Relaxed surfaces of Sb4I8Mg2Si (P3m1)

Miller indices refer to the conventional cell with roughly a = 8.3 Å, c = 18.5 Å. A slab's termination, or an adsorbate's site, needn't be the most stable one. Unless it was free, the lattice is the bulk crystal's, which may come from another functional.

A (0001) slab (16 I, 4 Mg, 8 Sb and 2 Si atoms), relaxed in r2SCAN+rVV10 with the first 10 atoms held:
30
Lattice="8.274 0 0 -4.137 7.1655 0 0 0 29.6791" pbc="T T F"
I 2.148 1.24 14.01
I 6.126 1.24 14.01
I 4.137 4.685 14.01
I 0 4.777 14.234
Si 4.137 2.389 14.846
Si 0 4.777 16.665
I 4.137 2.389 17.28
I 0 2.482 17.513
I -1.988 5.925 17.513
I 1.988 5.925 17.513
I 2.063 1.191 7.14
I 6.211 1.191 7.14
I 0 4.777 7.146
I 4.137 4.783 7.14
Mg 0 0 8.823
Mg 4.137 0.003 8.815
Mg 2.071 3.581 8.815
Mg 6.203 3.581 8.815
I 0 2.394 10.502
I 4.137 2.389 10.467
I -2.064 5.969 10.502
I 2.064 5.969 10.502
Sb 2.069 1.194 20.925
Sb 6.205 1.194 20.925
Sb 4.137 4.777 20.925
Sb 0 4.777 20.957
Sb 0 2.377 22.534
Sb 4.137 2.389 22.524
Sb -2.079 5.977 22.534
Sb 2.079 5.977 22.534

A (11-20) slab (48 I, 12 Mg, 24 Sb and 6 Si atoms), relaxed in r2SCAN+rVV10 with the first 44 atoms held:
90
Lattice="14.331 0 0 0 18.8773 0 0 0 26.7525" pbc="T T F"
I 1.24 11.188 11.228
I 13.09 14.691 11.227
Sb 5.977 0.82 11.297
Sb 13.143 0.82 11.318
I 1.191 4.338 11.313
I 8.357 4.338 11.303
Mg 3.581 6.013 11.306
Mg 10.747 6.013 11.31
I 5.968 7.698 11.313
I 13.134 7.698 11.302
Sb 1.195 18.086 11.307
Sb 8.36 18.086 11.308
I 8.406 11.188 11.387
I 5.925 14.691 11.389
Sb 2.376 0.82 13.376
Sb 9.554 0.811 13.376
I 4.777 4.34 13.376
I 11.948 4.338 13.376
Mg 0 6.022 13.376
Mg 7.168 6.013 13.376
I 2.395 7.698 13.376
I 9.554 7.662 13.376
I 11.851 11.188 13.376
I 4.777 11.412 13.376
Si 9.554 12.024 13.376
Si 4.777 13.844 13.376
I 9.554 14.459 13.376
I 2.482 14.691 13.376
Sb 4.777 18.121 13.376
Sb 11.942 18.086 13.376
Sb 13.143 0.82 15.434
I 1.191 4.338 15.44
I 8.357 4.338 15.45
Mg 3.581 6.013 15.447
Mg 10.747 6.013 15.443
I 5.968 7.698 15.439
I 8.406 11.188 15.365
I 5.925 14.691 15.364
Sb 1.195 18.086 15.445
Sb 8.36 18.086 15.444
Sb 5.977 0.82 15.455
I 13.134 7.698 15.45
I 1.24 11.188 15.524
I 13.09 14.691 15.526
I 1.224 4.883 6.846
I 5.964 7.105 6.848
Sb 12.961 0.318 7.02
Sb 1.28 0.425 6.997
I 1.278 11.172 7.215
I 13.054 14.774 7.232
Mg 3.595 5.987 7.603
I 12.007 4.418 9.148
I 11.871 11.468 9.13
I 9.512 7.592 9.156
I 4.707 11.164 9.179
Si 2.407 11.996 9.221
Si 11.922 13.901 9.211
I 2.456 14.432 9.172
I 9.615 14.721 9.185
I 4.86 4.219 9.334
Mg 0.009 5.849 9.288
Mg 7.168 6.174 9.296
I 2.34 7.748 9.34
Sb 11.853 18.111 9.384
Sb 2.47 0.97 9.502
Sb 4.601 17.995 9.591
Sb 9.68 1.009 9.665
Sb 9.68 1.009 17.088
Sb 4.601 17.995 17.162
Sb 2.47 0.97 17.251
I 4.86 4.219 17.419
I 2.34 7.748 17.413
Sb 11.853 18.111 17.368
Mg 0.009 5.849 17.464
Mg 7.168 6.174 17.457
Si 2.407 11.996 17.531
Si 11.922 13.901 17.542
I 12.007 4.418 17.604
I 9.512 7.592 17.596
I 4.707 11.164 17.573
I 11.871 11.468 17.623
I 2.456 14.432 17.58
I 9.615 14.721 17.567
Mg 3.595 5.987 19.149
I 1.278 11.172 19.538
I 13.054 14.774 19.52
Sb 12.961 0.318 19.732
Sb 1.28 0.425 19.756
I 1.224 4.883 19.907
I 5.964 7.105 19.904

A (10-14) slab (48 I, 12 Mg, 24 Sb and 6 Si atoms), relaxed in r2SCAN+rVV10 with the first 42 atoms held:
90
Lattice="8.274 0 0 0 34.32 0 0 0 28.4708" pbc="T T F"
Sb 2.058 33.779 11.447
Sb 6.216 33.779 11.447
Sb 2.068 28.898 12.733
Sb 6.206 28.898 12.733
I 0 16.051 12.934
I 4.137 21.916 12.987
I 2.063 3.381 13.077
I 6.211 3.381 13.077
I 4.137 16.251 13.071
I 0 22.122 13.131
Mg 2.071 6.298 13.161
Mg 6.203 6.298 13.161
I 2.063 9.219 13.255
I 6.211 9.219 13.255
Sb 0 30.777 13.414
Sb 4.137 30.771 13.428
Sb 0 25.925 14.732
Sb 4.137 25.906 14.704
I 1.989 13.174 14.829
I 6.285 13.174 14.829
Si 0 14.593 14.896
I 0 0.396 15.043
I 4.137 0.392 15.047
Mg 0 3.312 15.138
Mg 4.137 3.309 15.129
Si 4.137 17.588 15.101
I 0 6.234 15.221
I 4.137 6.209 15.194
I 2.149 19.013 15.178
I 6.125 19.013 15.178
Sb 2.079 27.795 15.389
Sb 6.195 27.795 15.389
Sb 2.069 22.914 16.674
Sb 6.205 22.914 16.674
I 4.137 10.067 16.875
I 0 15.932 16.929
I 0 10.266 17.012
I 2.074 31.717 17.018
I 6.2 31.717 17.018
Mg 2.066 0.314 17.102
Mg 6.208 0.314 17.102
I 4.137 16.138 17.072
I 0 12.956 7.42
I 4.137 12.971 7.446
I 4.137 22.027 8.986
I 2.077 9.35 9.103
I 6.197 9.35 9.103
Mg 2.063 12.181 9.139
Mg 6.211 12.181 9.139
I 0 22.375 9.103
Sb 0 31.996 10.802
Sb 4.137 32.016 10.822
I 2.146 19.162 10.862
I 6.128 19.162 10.862
Si 4.137 20.578 10.942
I 0 6.392 11.107
I 4.137 6.398 11.1
Mg 0 9.314 11.186
Mg 4.137 9.325 11.198
Si 0 23.624 11.186
I 1.976 25.063 11.248
I 6.298 25.063 11.248
I 0 12.215 11.256
I 4.137 12.255 11.291
I 2.068 3.224 17.194
I 6.206 3.224 17.194
Sb 0 24.798 17.354
Sb 4.137 24.794 17.357
Sb 4.137 20.207 18.646
I 2.16 7.122 18.757
I 6.114 7.122 18.757
Si 4.137 8.554 18.805
Sb 0 19.922 18.926
Si 0 11.615 19.049
I 1.985 13.042 19.139
I 6.289 13.042 19.139
I 0 0.268 19.194
I 4.137 0.271 19.194
Mg 0 31.753 19.152
Mg 4.137 31.757 19.157
Sb 2.067 22.018 19.385
Sb 6.207 22.018 19.385
Sb 1.927 17.563 20.034
Sb 6.347 17.563 20.034
I 4.137 9.809 20.885
I 2.067 30.969 20.856
I 6.207 30.969 20.856
I 0 10.171 21.009
Sb 4.137 18.945 21.205
Sb 0 18.877 21.631

A (10-13) slab (48 I, 12 Mg, 24 Sb and 6 Si atoms), relaxed in r2SCAN+rVV10 with the first 46 atoms held:
90
Lattice="8.274 0 0 4.137 28.6086 0 0 0 30.2471" pbc="T T F"
Mg 4.137 3.969 11.573
Mg 8.274 3.974 11.581
I 8.274 16.719 11.616
I 4.137 16.943 11.73
I 4.137 1.069 11.893
I 8.274 1.072 11.888
I 4.137 10.903 12.371
I 8.274 11.12 12.479
Sb 4.137 20.931 12.792
Sb 8.274 20.907 12.767
Sb 6.216 22.873 13.185
Sb 10.332 22.873 13.185
I 2.074 4.18 13.631
I 6.2 4.18 13.631
Mg 2.066 1.274 13.939
Mg 6.208 1.274 13.939
I 6.286 14.146 14.186
I 10.262 14.146 14.186
Si 8.274 12.724 14.306
I 6.211 26.982 14.258
I 10.337 26.982 14.258
Si 4.137 9.729 14.515
I 2.148 8.314 14.645
I 6.126 8.314 14.645
Sb 6.206 18.216 15.13
Sb 10.342 18.216 15.13
Sb 8.274 20.17 15.546
Sb 4.137 20.167 15.561
I 4.137 1.495 15.989
I 8.274 1.466 15.966
I 4.137 11.335 16.344
Mg 4.137 27.194 16.301
Mg 8.274 27.198 16.309
I 8.274 11.559 16.458
I 4.137 24.293 16.621
I 8.274 24.297 16.616
I 8.274 5.519 17.099
I 4.137 5.735 17.207
Sb 4.137 15.523 17.495
Sb 8.274 15.547 17.52
Sb 6.195 17.489 17.913
Sb 10.353 17.489 17.913
I 6.2 27.404 18.359
I 10.348 27.404 18.359
Mg 6.208 24.499 18.667
Mg 10.34 24.499 18.667
I 4.137 7.029 7.327
I 8.274 7.049 7.35
I 8.274 16.265 7.636
I 4.137 16.607 7.696
Sb 4.137 26.132 7.743
Sb 8.274 26.087 8.071
Sb 6.123 27.706 8.993
Sb 10.425 27.706 8.993
Mg 2.074 6.508 9.139
Mg 6.2 6.508 9.139
I 6.114 19.569 9.444
I 10.434 19.569 9.444
I 2.061 3.694 9.501
I 6.213 3.694 9.501
Si 4.137 18.137 9.583
Si 8.274 15.108 9.778
I 1.991 13.694 9.897
I 6.283 13.694 9.897
Sb 6.224 23.467 10.394
Sb 10.324 23.467 10.394
Sb 4.137 25.561 10.574
Sb 8.274 25.407 10.851
I 4.137 6.851 11.228
I 8.274 6.888 11.257
I 2.154 8.776 18.937
I 6.12 8.776 18.937
I 6.207 21.58 18.908
I 10.341 21.58 18.908
Si 4.137 7.349 19.042
Si 8.274 4.285 19.218
Sb 2.124 13.257 19.236
Sb 6.15 13.257 19.236
I 1.977 2.859 19.364
I 6.297 2.859 19.364
Sb 8.274 14.804 20.299
Sb 4.137 14.91 20.331
I 4.137 24.697 20.74
I 8.274 24.7 20.742
Mg 4.137 21.865 21.017
Mg 8.274 21.866 21.019
I 8.274 5.81 21.108
I 4.137 6.181 21.179
I 6.205 21.283 22.801
I 10.343 21.283 22.801
